Relaxed structures from a DFT study of an adlayer of atomic P on Ni(111)

They can include metastable forms and reference structures, such as a clean host or a free molecule. Learned potentials proposed many of the starting structures, and made any amorphous part.

A slab (Ni64P8, net moment 30.3 μB), relaxed in rev-vdW-DF2 with the first 32 atoms held:
72
Lattice="9.8909 0 0 -4.9455 8.5658 0 0 0 22.5" pbc="T T F"
Ni 0 0 6
Ni 2.473 0 6
Ni 4.946 0 6
Ni 7.418 0 6
Ni -1.236 2.141 6
Ni 1.236 2.141 6
Ni 3.709 2.141 6
Ni 6.182 2.141 6
Ni -2.473 4.283 6
Ni 0 4.283 6
Ni 2.473 4.283 6
Ni 4.946 4.283 6
Ni -3.709 6.424 6
Ni -1.236 6.424 6
Ni 1.236 6.424 6
Ni 3.709 6.424 6
Ni 0 1.428 8.019
Ni 2.473 1.428 8.019
Ni 4.946 1.428 8.019
Ni 7.418 1.428 8.019
Ni -1.236 3.569 8.019
Ni 1.236 3.569 8.019
Ni 3.709 3.569 8.019
Ni 6.182 3.569 8.019
Ni -2.473 5.71 8.019
Ni 0 5.71 8.019
Ni 2.473 5.71 8.019
Ni 4.946 5.71 8.019
Ni -3.709 7.852 8.019
Ni -1.236 7.852 8.019
Ni 1.236 7.852 8.019
Ni 3.709 7.852 8.019
Ni 1.243 0.716 10.028
Ni 3.721 0.702 10.005
Ni 8.665 0.694 10.02
Ni 0.019 2.862 10.031
Ni 2.473 2.855 10.038
Ni 4.963 2.857 10.026
Ni 7.413 2.857 10.018
Ni 1.246 4.979 10.039
Ni 6.18 4.995 10.04
Ni -2.46 7.134 10.031
Ni 0.005 7.139 10.02
Ni 2.488 7.144 10.021
Ni 4.953 7.129 10.036
Ni 6.199 0.706 10.064
Ni -1.227 4.989 10.055
Ni 3.708 4.988 10.062
Ni -1.233 2.144 11.968
Ni 3.733 2.083 11.984
Ni 1.265 6.433 11.986
Ni 2.493 0.038 12.065
Ni 4.941 0.006 12.091
Ni 1.221 2.108 12.117
Ni 6.212 2.134 12.112
Ni 7.402 4.296 12.076
Ni -3.674 6.428 12.106
Ni -1.189 6.421 12.105
Ni 3.704 6.441 12.073
Ni -4.891 8.541 12.071
Ni 7.454 0.006 12.226
Ni -0.007 4.281 12.208
Ni 2.498 4.267 12.212
Ni 4.955 4.277 12.159
P 8.861 0.857 13.708
P -1.367 3.439 13.716
P 4.919 5.798 13.72
P -2.399 7.224 13.685
P 1.151 7.756 13.726
P 2.554 2.653 13.774
P 4.897 2.757 13.76
P 1.225 5.18 13.785

A slab (Ni64P8, net moment 30.3 μB), relaxed in rev-vdW-DF2 with the first 32 atoms held:
72
Lattice="9.8909 0 0 -4.9455 8.5658 0 0 0 22.5" pbc="T T F"
Ni 0 0 6
Ni 2.473 0 6
Ni 4.946 0 6
Ni 7.418 0 6
Ni -1.236 2.141 6
Ni 1.236 2.141 6
Ni 3.709 2.141 6
Ni 6.182 2.141 6
Ni -2.473 4.283 6
Ni 0 4.283 6
Ni 2.473 4.283 6
Ni 4.946 4.283 6
Ni -3.709 6.424 6
Ni -1.236 6.424 6
Ni 1.236 6.424 6
Ni 3.709 6.424 6
Ni 0 1.428 8.019
Ni 2.473 1.428 8.019
Ni 4.946 1.428 8.019
Ni 7.418 1.428 8.019
Ni -1.236 3.569 8.019
Ni 1.236 3.569 8.019
Ni 3.709 3.569 8.019
Ni 6.182 3.569 8.019
Ni -2.473 5.71 8.019
Ni 0 5.71 8.019
Ni 2.473 5.71 8.019
Ni 4.946 5.71 8.019
Ni -3.709 7.852 8.019
Ni -1.236 7.852 8.019
Ni 1.236 7.852 8.019
Ni 3.709 7.852 8.019
Ni 1.236 0.716 10.016
Ni 3.734 0.72 10.032
Ni 6.181 0.712 10.021
Ni 8.671 0.707 10.025
Ni 0.002 2.846 10.025
Ni 4.941 2.85 10.037
Ni 7.424 2.853 10.029
Ni -1.233 4.995 10.018
Ni 1.245 4.988 10.036
Ni 3.716 5.004 10.032
Ni 6.187 5.004 10.035
Ni -2.464 7.118 10.014
Ni 2.482 7.118 10.037
Ni 2.486 2.84 10.06
Ni 0.018 7.136 10.051
Ni 4.959 7.136 10.078
Ni 2.488 0.002 11.958
Ni 7.425 0.03 11.986
Ni -0.051 4.242 12.046
Ni 4.955 4.278 12.044
Ni 0.037 0.046 12.132
Ni -1.211 2.127 12.089
Ni 6.196 2.107 12.072
Ni 1.211 2.175 12.089
Ni -2.464 4.312 12.079
Ni 2.521 4.258 12.069
Ni -1.191 6.384 12.059
Ni 0.003 8.55 12.124
Ni -3.669 6.439 12.206
Ni 1.248 6.378 12.178
Ni 3.706 6.431 12.16
Ni 3.711 2.112 12.252
P 2.288 1.257 13.716
P 7.484 2.926 13.719
P 1.203 4.751 13.666
P -2.273 7.262 13.703
P 5.051 2.95 13.81
P 4.968 5.611 13.796
P 1.317 7.873 13.761
P 3.671 7.987 13.777

A slab (Ni64P10, net moment 30.8 μB), relaxed in rev-vdW-DF2 with the first 32 atoms held:
74
Lattice="9.8909 0 0 -4.9455 8.5658 0 0 0 22.5" pbc="T T F"
Ni 0 0 6
Ni 2.473 0 6
Ni 4.946 0 6
Ni 7.418 0 6
Ni -1.236 2.141 6
Ni 1.236 2.141 6
Ni 3.709 2.141 6
Ni 6.182 2.141 6
Ni -2.473 4.283 6
Ni 0 4.283 6
Ni 2.473 4.283 6
Ni 4.946 4.283 6
Ni -3.709 6.424 6
Ni -1.236 6.424 6
Ni 1.236 6.424 6
Ni 3.709 6.424 6
Ni 0 1.428 8.019
Ni 2.473 1.428 8.019
Ni 4.946 1.428 8.019
Ni 7.418 1.428 8.019
Ni -1.236 3.569 8.019
Ni 1.236 3.569 8.019
Ni 3.709 3.569 8.019
Ni 6.182 3.569 8.019
Ni -2.473 5.71 8.019
Ni 0 5.71 8.019
Ni 2.473 5.71 8.019
Ni 4.946 5.71 8.019
Ni -3.709 7.852 8.019
Ni -1.236 7.852 8.019
Ni 1.236 7.852 8.019
Ni 3.709 7.852 8.019
Ni 1.25 0.699 10.038
Ni 3.717 0.71 10.038
Ni 6.188 0.718 10.031
Ni 8.666 0.713 10.035
Ni 0.008 2.842 10.03
Ni 2.48 2.845 10.033
Ni 4.946 2.856 10.03
Ni 7.428 2.851 10.037
Ni -1.232 4.99 10.028
Ni 1.245 4.992 10.036
Ni 3.711 4.994 10.04
Ni 6.186 4.988 10.032
Ni -2.462 7.133 10.033
Ni 0.006 7.137 10.042
Ni 2.478 7.133 10.033
Ni 4.951 7.135 10.032
Ni 4.952 0.016 12.077
Ni 7.426 0.033 12.059
Ni -1.225 2.137 12.136
Ni 1.255 2.142 12.071
Ni 3.721 2.138 12.11
Ni 6.187 2.126 12.083
Ni 0.005 4.234 12.061
Ni 2.484 4.257 12.085
Ni 4.929 4.291 12.11
Ni 7.397 4.292 12.099
Ni -3.702 6.419 12.066
Ni -1.192 6.422 12.092
Ni 1.244 6.418 12.129
Ni 3.683 6.411 12.092
Ni -4.91 8.545 12.102
Ni -2.434 8.543 12.132
P 0.015 1.405 13.824
P 2.485 1.413 13.782
P 4.959 2.886 13.786
P 7.428 2.869 13.831
P -1.185 4.994 13.848
P 1.26 4.952 13.764
P 5.001 5.746 13.797
P -2.514 7.063 13.806
P 3.665 7.841 13.842
P 1.215 7.883 13.76

A slab (Ni64P10, net moment 30.9 μB), relaxed in rev-vdW-DF2 with the first 32 atoms held:
74
Lattice="9.8909 0 0 -4.9455 8.5658 0 0 0 22.5" pbc="T T F"
Ni 0 0 6
Ni 2.473 0 6
Ni 4.946 0 6
Ni 7.418 0 6
Ni -1.236 2.141 6
Ni 1.236 2.141 6
Ni 3.709 2.141 6
Ni 6.182 2.141 6
Ni -2.473 4.283 6
Ni 0 4.283 6
Ni 2.473 4.283 6
Ni 4.946 4.283 6
Ni -3.709 6.424 6
Ni -1.236 6.424 6
Ni 1.236 6.424 6
Ni 3.709 6.424 6
Ni 0 1.428 8.019
Ni 2.473 1.428 8.019
Ni 4.946 1.428 8.019
Ni 7.418 1.428 8.019
Ni -1.236 3.569 8.019
Ni 1.236 3.569 8.019
Ni 3.709 3.569 8.019
Ni 6.182 3.569 8.019
Ni -2.473 5.71 8.019
Ni 0 5.71 8.019
Ni 2.473 5.71 8.019
Ni 4.946 5.71 8.019
Ni -3.709 7.852 8.019
Ni -1.236 7.852 8.019
Ni 1.236 7.852 8.019
Ni 3.709 7.852 8.019
Ni 1.244 0.713 10.047
Ni 3.714 0.72 10.038
Ni 6.187 0.715 10.029
Ni 8.663 0.713 10.034
Ni 2.481 2.841 10.042
Ni 7.424 2.847 10.029
Ni 4.954 2.859 10.047
Ni -1.219 4.986 10.023
Ni 1.235 4.985 10.034
Ni 3.715 4.993 10.019
Ni 6.185 5.001 10.022
Ni -2.463 7.136 10.024
Ni 0.01 7.133 10.028
Ni 2.472 7.133 10.038
Ni 4.951 7.134 10.037
Ni 0.014 2.844 10.061
Ni -2.469 4.282 12.039
Ni 2.492 4.318 12.036
Ni 2.521 0.007 12.081
Ni -1.209 2.118 12.1
Ni 3.723 2.148 12.135
Ni 6.19 2.162 12.105
Ni 0.013 4.277 12.149
Ni 4.963 4.324 12.108
Ni -1.221 6.378 12.057
Ni 1.256 6.389 12.097
Ni 3.698 6.401 12.069
Ni -3.716 6.452 12.09
Ni 0.011 8.542 12.08
Ni 2.448 8.535 12.073
Ni 4.941 8.555 12.104
Ni 1.274 2.131 12.186
P 1.212 0.614 13.819
P 4.979 1.315 13.829
P -1.39 3.594 13.814
P 1.347 3.632 13.805
P 3.733 3.654 13.793
P 6.279 5.013 13.798
P -2.401 7.141 13.845
P 0.036 7.115 13.765
P 3.708 7.778 13.755
P 7.438 1.39 13.861

A slab (Ni64P10, net moment 31.4 μB), relaxed in rev-vdW-DF2 with the first 32 atoms held:
74
Lattice="9.8909 0 0 -4.9455 8.5658 0 0 0 22.5" pbc="T T F"
Ni 0 0 6
Ni 2.473 0 6
Ni 4.946 0 6
Ni 7.418 0 6
Ni -1.236 2.141 6
Ni 1.236 2.141 6
Ni 3.709 2.141 6
Ni 6.182 2.141 6
Ni -2.473 4.283 6
Ni 0 4.283 6
Ni 2.473 4.283 6
Ni 4.946 4.283 6
Ni -3.709 6.424 6
Ni -1.236 6.424 6
Ni 1.236 6.424 6
Ni 3.709 6.424 6
Ni 0 1.428 8.019
Ni 2.473 1.428 8.019
Ni 4.946 1.428 8.019
Ni 7.418 1.428 8.019
Ni -1.236 3.569 8.019
Ni 1.236 3.569 8.019
Ni 3.709 3.569 8.019
Ni 6.182 3.569 8.019
Ni -2.473 5.71 8.019
Ni 0 5.71 8.019
Ni 2.473 5.71 8.019
Ni 4.946 5.71 8.019
Ni -3.709 7.852 8.019
Ni -1.236 7.852 8.019
Ni 1.236 7.852 8.019
Ni 3.709 7.852 8.019
Ni 1.258 0.701 10.039
Ni 3.708 0.704 10.016
Ni 6.206 0.734 10.025
Ni 8.668 0.706 10.021
Ni 2.478 2.846 10.021
Ni 7.419 2.846 10.039
Ni 0.012 2.852 10.031
Ni -1.227 4.991 10.028
Ni 1.246 4.999 10.039
Ni 3.722 4.989 10.048
Ni 6.181 4.984 10.036
Ni 0.012 7.122 10.016
Ni 2.47 7.144 10.045
Ni 4.953 7.129 10.019
Ni 4.961 2.854 10.061
Ni -2.461 7.137 10.052
Ni 3.692 2.109 12.045
Ni -1.197 2.151 12.049
Ni 0.041 8.549 11.954
Ni 7.452 0.016 12.117
Ni 1.233 2.104 12.068
Ni 0.01 4.243 12.103
Ni 2.495 4.281 12.061
Ni 7.404 4.291 12.051
Ni -1.211 6.418 12.083
Ni 3.706 6.438 12.062
Ni 6.205 6.383 12.054
Ni -4.904 8.553 12.062
Ni 4.94 4.255 12.206
Ni 1.26 6.416 12.157
Ni -2.431 8.525 12.221
Ni 6.174 2.147 12.261
P 4.019 0.522 13.816
P 8.735 0.715 13.774
P 2.236 2.925 13.824
P 7.623 2.901 13.833
P -1.232 5.032 13.817
P 4.874 5.819 13.766
P -3.789 7.819 13.812
P 1.222 7.946 13.756
P 1.216 5.012 13.868
P 4.582 2.796 13.987

A slab (Ni64P10, net moment 30.5 μB), relaxed in rev-vdW-DF2 with the first 32 atoms held:
74
Lattice="9.8909 0 0 -4.9455 8.5658 0 0 0 22.5" pbc="T T F"
Ni 0 0 6
Ni 2.473 0 6
Ni 4.946 0 6
Ni 7.418 0 6
Ni -1.236 2.141 6
Ni 1.236 2.141 6
Ni 3.709 2.141 6
Ni 6.182 2.141 6
Ni -2.473 4.283 6
Ni 0 4.283 6
Ni 2.473 4.283 6
Ni 4.946 4.283 6
Ni -3.709 6.424 6
Ni -1.236 6.424 6
Ni 1.236 6.424 6
Ni 3.709 6.424 6
Ni 0 1.428 8.019
Ni 2.473 1.428 8.019
Ni 4.946 1.428 8.019
Ni 7.418 1.428 8.019
Ni -1.236 3.569 8.019
Ni 1.236 3.569 8.019
Ni 3.709 3.569 8.019
Ni 6.182 3.569 8.019
Ni -2.473 5.71 8.019
Ni 0 5.71 8.019
Ni 2.473 5.71 8.019
Ni 4.946 5.71 8.019
Ni -3.709 7.852 8.019
Ni -1.236 7.852 8.019
Ni 1.236 7.852 8.019
Ni 3.709 7.852 8.019
Ni 1.237 0.711 10.038
Ni 3.718 0.711 10.05
Ni 6.186 0.719 10.049
Ni 8.66 0.712 10.03
Ni 2.481 2.838 10.036
Ni 0.015 2.85 10.029
Ni 7.423 2.851 10.037
Ni -1.225 5.002 10.026
Ni 1.246 4.997 10.014
Ni 3.718 4.983 10.022
Ni 6.182 4.997 10.029
Ni -2.46 7.132 10.035
Ni 0.002 7.142 10.044
Ni 2.479 7.137 10.024
Ni 4.956 7.136 10.034
Ni 4.951 2.851 10.055
Ni -2.432 4.317 12.048
Ni -0.002 4.26 12.046
Ni 2.473 4.297 12.036
Ni 3.709 6.383 12.04
Ni 2.502 0.003 12.066
Ni 7.439 0.026 12.074
Ni -1.209 2.138 12.059
Ni 1.233 2.12 12.138
Ni 3.691 2.131 12.137
Ni 4.954 4.309 12.133
Ni -3.721 6.446 12.088
Ni 1.28 6.4 12.071
Ni 0.003 8.549 12.128
Ni 4.922 8.558 12.129
Ni 6.195 2.161 12.165
Ni -1.208 6.422 12.154
P 1.232 0.635 13.794
P 4.964 1.429 13.832
P 7.539 2.889 13.755
P 1.26 3.58 13.812
P 3.649 3.652 13.809
P 6.249 4.974 13.822
P 0.086 5.679 13.826
P -2.479 7.134 13.829
P 3.693 7.671 13.764
P 1.323 7.777 13.843

A slab (Ni64P12, net moment 30.5 μB), relaxed in rev-vdW-DF2 with the first 32 atoms held:
76
Lattice="9.8909 0 0 -4.9455 8.5658 0 0 0 22.5" pbc="T T F"
Ni 0 0 6
Ni 2.473 0 6
Ni 4.946 0 6
Ni 7.418 0 6
Ni -1.236 2.141 6
Ni 1.236 2.141 6
Ni 3.709 2.141 6
Ni 6.182 2.141 6
Ni -2.473 4.283 6
Ni 0 4.283 6
Ni 2.473 4.283 6
Ni 4.946 4.283 6
Ni -3.709 6.424 6
Ni -1.236 6.424 6
Ni 1.236 6.424 6
Ni 3.709 6.424 6
Ni 0 1.428 8.019
Ni 2.473 1.428 8.019
Ni 4.946 1.428 8.019
Ni 7.418 1.428 8.019
Ni -1.236 3.569 8.019
Ni 1.236 3.569 8.019
Ni 3.709 3.569 8.019
Ni 6.182 3.569 8.019
Ni -2.473 5.71 8.019
Ni 0 5.71 8.019
Ni 2.473 5.71 8.019
Ni 4.946 5.71 8.019
Ni -3.709 7.852 8.019
Ni -1.236 7.852 8.019
Ni 1.236 7.852 8.019
Ni 3.709 7.852 8.019
Ni 1.235 0.704 10.012
Ni 6.179 0.704 10.029
Ni -0.001 2.845 10.006
Ni 4.952 2.849 10.016
Ni -1.238 4.987 10.012
Ni 3.707 4.987 10.03
Ni -2.474 7.128 10.007
Ni 2.479 7.132 10.017
Ni 3.736 0.715 10.051
Ni 8.678 0.712 10.057
Ni 2.495 2.865 10.052
Ni 7.434 2.866 10.06
Ni 1.263 4.998 10.051
Ni 6.205 4.995 10.057
Ni 0.023 7.148 10.053
Ni 4.961 7.148 10.061
Ni 1.238 2.126 11.992
Ni 6.185 2.131 12.026
Ni 0.001 4.268 11.99
Ni 4.95 4.272 12.015
Ni -1.235 6.409 11.993
Ni 3.712 6.414 12.028
Ni -2.471 8.549 11.99
Ni 2.477 8.554 12.015
Ni -1.222 2.138 12.148
Ni 3.711 2.125 12.143
Ni -3.695 6.421 12.149
Ni 1.238 6.407 12.145
Ni 0.023 0 12.337
Ni -2.45 4.283 12.338
Ni 2.457 4.257 12.332
Ni -0.015 8.541 12.334
P 1.529 0.865 13.772
P 0.953 3.393 13.77
P -0.943 5.147 13.774
P -1.519 7.676 13.771
P 8.422 0.651 13.935
P 5.116 1.593 13.949
P 7.261 2.668 13.949
P 3.961 3.607 13.931
P 5.947 4.934 13.937
P 1.49 7.891 13.934
P 2.642 5.875 13.95
P 4.787 6.951 13.951

A slab (Ni64P12, net moment 31 μB), relaxed in rev-vdW-DF2 with the first 32 atoms held:
76
Lattice="9.8909 0 0 -4.9455 8.5658 0 0 0 22.5" pbc="T T F"
Ni 0 0 6
Ni 2.473 0 6
Ni 4.946 0 6
Ni 7.418 0 6
Ni -1.236 2.141 6
Ni 1.236 2.141 6
Ni 3.709 2.141 6
Ni 6.182 2.141 6
Ni -2.473 4.283 6
Ni 0 4.283 6
Ni 2.473 4.283 6
Ni 4.946 4.283 6
Ni -3.709 6.424 6
Ni -1.236 6.424 6
Ni 1.236 6.424 6
Ni 3.709 6.424 6
Ni 0 1.428 8.019
Ni 2.473 1.428 8.019
Ni 4.946 1.428 8.019
Ni 7.418 1.428 8.019
Ni -1.236 3.569 8.019
Ni 1.236 3.569 8.019
Ni 3.709 3.569 8.019
Ni 6.182 3.569 8.019
Ni -2.473 5.71 8.019
Ni 0 5.71 8.019
Ni 2.473 5.71 8.019
Ni 4.946 5.71 8.019
Ni -3.709 7.852 8.019
Ni -1.236 7.852 8.019
Ni 1.236 7.852 8.019
Ni 3.709 7.852 8.019
Ni 1.232 0.721 10.049
Ni 3.729 0.715 10.014
Ni 6.175 0.72 10.034
Ni 8.68 0.709 10.012
Ni 0.017 2.838 10.02
Ni 4.959 2.838 10.009
Ni -1.241 5.003 10.048
Ni 1.256 4.998 10.014
Ni 3.702 5.003 10.034
Ni 6.208 4.991 10.012
Ni -2.455 7.121 10.02
Ni 2.486 7.12 10.009
Ni 2.466 2.86 10.076
Ni 7.421 2.854 10.059
Ni -0.007 7.143 10.075
Ni 4.949 7.137 10.059
Ni -1.189 2.1 12.046
Ni 3.73 2.146 12.04
Ni 0.031 4.262 11.966
Ni 4.978 4.271 11.952
Ni -3.662 6.383 12.046
Ni 1.258 6.429 12.04
Ni -2.442 8.545 11.966
Ni 2.505 8.554 11.952
Ni 4.97 0.015 12.194
Ni 1.266 2.124 12.247
Ni 6.213 2.129 12.204
Ni -2.438 4.237 12.201
Ni 2.498 4.298 12.194
Ni -1.207 6.407 12.245
Ni 3.74 6.412 12.203
Ni -4.911 8.52 12.201
P 3.967 3.712 13.845
P 1.494 7.995 13.845
P 8.459 0.546 13.854
P 2.487 1.125 13.867
P 0.056 3.127 13.878
P 5.986 4.829 13.854
P 0.013 5.409 13.866
P -2.415 7.409 13.877
P 4.731 1.555 13.997
P 7.7 2.709 13.998
P 2.257 5.837 13.997
P 5.229 6.993 13.998

A slab (Ni64P12, net moment 30 μB), relaxed in rev-vdW-DF2 with the first 32 atoms held:
76
Lattice="9.8909 0 0 -4.9455 8.5658 0 0 0 22.5" pbc="T T F"
Ni 0 0 6
Ni 2.473 0 6
Ni 4.946 0 6
Ni 7.418 0 6
Ni -1.236 2.141 6
Ni 1.236 2.141 6
Ni 3.709 2.141 6
Ni 6.182 2.141 6
Ni -2.473 4.283 6
Ni 0 4.283 6
Ni 2.473 4.283 6
Ni 4.946 4.283 6
Ni -3.709 6.424 6
Ni -1.236 6.424 6
Ni 1.236 6.424 6
Ni 3.709 6.424 6
Ni 0 1.428 8.019
Ni 2.473 1.428 8.019
Ni 4.946 1.428 8.019
Ni 7.418 1.428 8.019
Ni -1.236 3.569 8.019
Ni 1.236 3.569 8.019
Ni 3.709 3.569 8.019
Ni 6.182 3.569 8.019
Ni -2.473 5.71 8.019
Ni 0 5.71 8.019
Ni 2.473 5.71 8.019
Ni 4.946 5.71 8.019
Ni -3.709 7.852 8.019
Ni -1.236 7.852 8.019
Ni 1.236 7.852 8.019
Ni 3.709 7.852 8.019
Ni 1.225 0.727 10.045
Ni 3.727 0.703 9.995
Ni 8.661 0.71 10.025
Ni 0.013 2.848 10.04
Ni 4.963 2.845 9.998
Ni 2.456 2.859 10.045
Ni 1.242 4.993 10.025
Ni 3.698 5.01 10.045
Ni 6.2 4.987 9.995
Ni -2.456 7.128 9.999
Ni 2.486 7.131 10.04
Ni 4.929 7.141 10.045
Ni 6.18 0.723 10.066
Ni 7.409 2.852 10.066
Ni -1.238 5.006 10.066
Ni -0.009 7.134 10.066
Ni -1.221 2.13 12.043
Ni 3.732 2.127 11.959
Ni 0.018 4.275 12.044
Ni 4.969 4.27 11.959
Ni -3.685 6.412 11.96
Ni 1.253 6.413 12.045
Ni -2.45 8.552 11.96
Ni 2.49 8.558 12.043
Ni 2.506 4.263 12.149
Ni -4.914 8.547 12.148
Ni 4.944 0.001 12.158
Ni 7.416 4.284 12.159
Ni 3.759 6.395 12.349
Ni 1.286 2.113 12.35
Ni 6.17 2.148 12.363
Ni -1.247 6.431 12.36
P 2.832 1.22 13.749
P 5.303 5.504 13.749
P 4.619 3.043 13.752
P -2.793 7.324 13.754
P 6.342 0.533 13.946
P -0.201 1.455 13.937
P 7.654 2.806 13.945
P 1.115 3.728 13.939
P -1.075 4.817 13.946
P 2.275 5.735 13.939
P 0.237 7.089 13.946
P 3.586 8.012 13.937

A slab (Ni64P12, net moment 31.1 μB), relaxed in rev-vdW-DF2 with the first 32 atoms held:
76
Lattice="9.8909 0 0 -4.9455 8.5658 0 0 0 22.5" pbc="T T F"
Ni 0 0 6
Ni 2.473 0 6
Ni 4.946 0 6
Ni 7.418 0 6
Ni -1.236 2.141 6
Ni 1.236 2.141 6
Ni 3.709 2.141 6
Ni 6.182 2.141 6
Ni -2.473 4.283 6
Ni 0 4.283 6
Ni 2.473 4.283 6
Ni 4.946 4.283 6
Ni -3.709 6.424 6
Ni -1.236 6.424 6
Ni 1.236 6.424 6
Ni 3.709 6.424 6
Ni 0 1.428 8.019
Ni 2.473 1.428 8.019
Ni 4.946 1.428 8.019
Ni 7.418 1.428 8.019
Ni -1.236 3.569 8.019
Ni 1.236 3.569 8.019
Ni 3.709 3.569 8.019
Ni 6.182 3.569 8.019
Ni -2.473 5.71 8.019
Ni 0 5.71 8.019
Ni 2.473 5.71 8.019
Ni 4.946 5.71 8.019
Ni -3.709 7.852 8.019
Ni -1.236 7.852 8.019
Ni 1.236 7.852 8.019
Ni 3.709 7.852 8.019
Ni 1.255 0.7 10.023
Ni 8.658 0.708 10.049
Ni 7.428 2.848 10.042
Ni -0.004 2.866 10.035
Ni 2.497 2.853 10.006
Ni -1.221 4.974 10.027
Ni 3.724 4.973 10.011
Ni 6.185 4.992 10.046
Ni -2.469 7.147 10.03
Ni 0.02 7.143 10.005
Ni 2.467 7.148 10.016
Ni 4.968 7.14 10.003
Ni 3.708 0.707 10.078
Ni 6.198 0.713 10.056
Ni 4.957 2.855 10.063
Ni 1.235 4.991 10.058
Ni 3.736 6.423 11.939
Ni 1.262 2.132 11.961
Ni -1.214 6.423 11.958
Ni -1.197 2.126 12.123
Ni 3.714 2.147 12.127
Ni 6.207 2.14 12.141
Ni -2.448 4.297 12.077
Ni 2.495 4.281 12.055
Ni -3.698 6.43 12.096
Ni 1.272 6.418 12.092
Ni 0.022 8.545 12.085
Ni -4.912 8.554 12.06
Ni 7.452 0.002 12.215
Ni 4.965 4.281 12.218
Ni 2.516 0.004 12.274
Ni 0.001 4.266 12.251
P 4.973 1.399 13.793
P 7.449 2.887 13.797
P 1.28 1.011 13.893
P 1.244 3.279 13.878
P -0.199 5.886 13.873
P 2.757 5.873 13.857
P -2.227 6.944 13.882
P 4.709 6.987 13.861
P 8.906 0.647 13.982
P 3.51 3.649 13.981
P 6.302 5.079 13.954
P 1.165 7.755 13.954

A slab (Ni64P14, net moment 30.4 μB), relaxed in rev-vdW-DF2 with the first 32 atoms held:
78
Lattice="9.8909 0 0 -4.9455 8.5658 0 0 0 22.5" pbc="T T F"
Ni 0 0 6
Ni 2.473 0 6
Ni 4.946 0 6
Ni 7.418 0 6
Ni -1.236 2.141 6
Ni 1.236 2.141 6
Ni 3.709 2.141 6
Ni 6.182 2.141 6
Ni -2.473 4.283 6
Ni 0 4.283 6
Ni 2.473 4.283 6
Ni 4.946 4.283 6
Ni -3.709 6.424 6
Ni -1.236 6.424 6
Ni 1.236 6.424 6
Ni 3.709 6.424 6
Ni 0 1.428 8.019
Ni 2.473 1.428 8.019
Ni 4.946 1.428 8.019
Ni 7.418 1.428 8.019
Ni -1.236 3.569 8.019
Ni 1.236 3.569 8.019
Ni 3.709 3.569 8.019
Ni 6.182 3.569 8.019
Ni -2.473 5.71 8.019
Ni 0 5.71 8.019
Ni 2.473 5.71 8.019
Ni 4.946 5.71 8.019
Ni -3.709 7.852 8.019
Ni -1.236 7.852 8.019
Ni 1.236 7.852 8.019
Ni 3.709 7.852 8.019
Ni 1.24 0.723 10.028
Ni 3.726 0.721 10.012
Ni 6.198 0.725 10.049
Ni 8.654 0.719 10.034
Ni 0.01 2.824 10.044
Ni 4.95 2.834 10.033
Ni -1.232 4.994 10.027
Ni 1.258 4.999 9.998
Ni 3.698 4.999 9.997
Ni 6.197 5 10.021
Ni -2.465 7.129 10.045
Ni -0.003 7.127 10.043
Ni 2.479 7.147 10.026
Ni 4.962 7.124 10.04
Ni 2.469 2.837 10.085
Ni 7.418 2.855 10.063
Ni 4.93 4.293 11.949
Ni 2.498 0.026 11.998
Ni 0.054 4.267 11.956
Ni -4.941 8.561 12.027
Ni 0.028 8.557 12.044
Ni 8.616 2.144 12.144
Ni -2.466 4.313 12.133
Ni 2.483 4.275 12.099
Ni 1.252 6.416 12.066
Ni 3.708 6.422 12.07
Ni 2.479 8.56 12.118
Ni 3.74 2.139 12.161
Ni 6.215 2.143 12.211
Ni -3.71 6.439 12.178
Ni -1.212 6.42 12.172
Ni 1.23 2.097 12.373
P -0.941 4.74 13.811
P 5.917 4.774 13.825
P -2.437 7.428 13.833
P -0.255 1.291 13.887
P 4.991 1.288 13.925
P 3.919 3.747 13.906
P 2.469 5.654 13.934
P 4.087 7.642 13.876
P 0.915 7.65 13.896
P 2.632 1.125 14.019
P 7.44 2.99 14.044
P 1.075 3.757 13.953
P -0.782 6.6 15.088
P 5.776 6.66 15.094

A slab (Ni64P14, net moment 30.5 μB), relaxed in rev-vdW-DF2 with the first 32 atoms held:
78
Lattice="9.8909 0 0 -4.9455 8.5658 0 0 0 22.5" pbc="T T F"
Ni 0 0 6
Ni 2.473 0 6
Ni 4.946 0 6
Ni 7.418 0 6
Ni -1.236 2.141 6
Ni 1.236 2.141 6
Ni 3.709 2.141 6
Ni 6.182 2.141 6
Ni -2.473 4.283 6
Ni 0 4.283 6
Ni 2.473 4.283 6
Ni 4.946 4.283 6
Ni -3.709 6.424 6
Ni -1.236 6.424 6
Ni 1.236 6.424 6
Ni 3.709 6.424 6
Ni 0 1.428 8.019
Ni 2.473 1.428 8.019
Ni 4.946 1.428 8.019
Ni 7.418 1.428 8.019
Ni -1.236 3.569 8.019
Ni 1.236 3.569 8.019
Ni 3.709 3.569 8.019
Ni 6.182 3.569 8.019
Ni -2.473 5.71 8.019
Ni 0 5.71 8.019
Ni 2.473 5.71 8.019
Ni 4.946 5.71 8.019
Ni -3.709 7.852 8.019
Ni -1.236 7.852 8.019
Ni 1.236 7.852 8.019
Ni 3.709 7.852 8.019
Ni 1.234 0.72 10.026
Ni 3.716 0.718 10.011
Ni 6.191 0.725 10.037
Ni 8.656 0.716 10.027
Ni 0.01 2.84 10.014
Ni 4.95 2.832 10.032
Ni -1.244 5.013 10.037
Ni 1.258 5.005 9.995
Ni 3.709 5.004 10.008
Ni 6.198 5.004 10.011
Ni 2.482 7.138 10.039
Ni 2.472 2.843 10.067
Ni 7.41 2.855 10.053
Ni -2.458 7.123 10.062
Ni -0.006 7.123 10.073
Ni 4.954 7.122 10.054
Ni 0.015 4.298 11.941
Ni 4.955 0.017 12.021
Ni 4.964 4.293 11.955
Ni -2.474 8.558 12.001
Ni 7.412 0.013 12.082
Ni -1.261 2.183 12.073
Ni -2.473 4.308 12.113
Ni 2.503 4.282 12.075
Ni -3.707 6.428 12.147
Ni 1.266 6.412 12.087
Ni 4.953 8.538 12.052
Ni 1.219 2.124 12.229
Ni 6.209 2.136 12.222
Ni 3.732 2.158 12.163
Ni 3.723 6.416 12.158
Ni -1.197 6.469 12.415
P -0.327 1.307 13.81
P 1.101 3.817 13.811
P -0.974 4.688 13.847
P 5.971 4.899 13.848
P 3.623 7.913 13.841
P 2.832 1.067 13.874
P 4.032 3.743 13.891
P -2.891 7.443 13.947
P 0.686 7.512 13.887
P 5.141 1.162 13.999
P 7.436 2.999 14.027
P 2.568 5.49 14.041
P -1.068 6.583 15.041
P 1.287 2.035 15.231
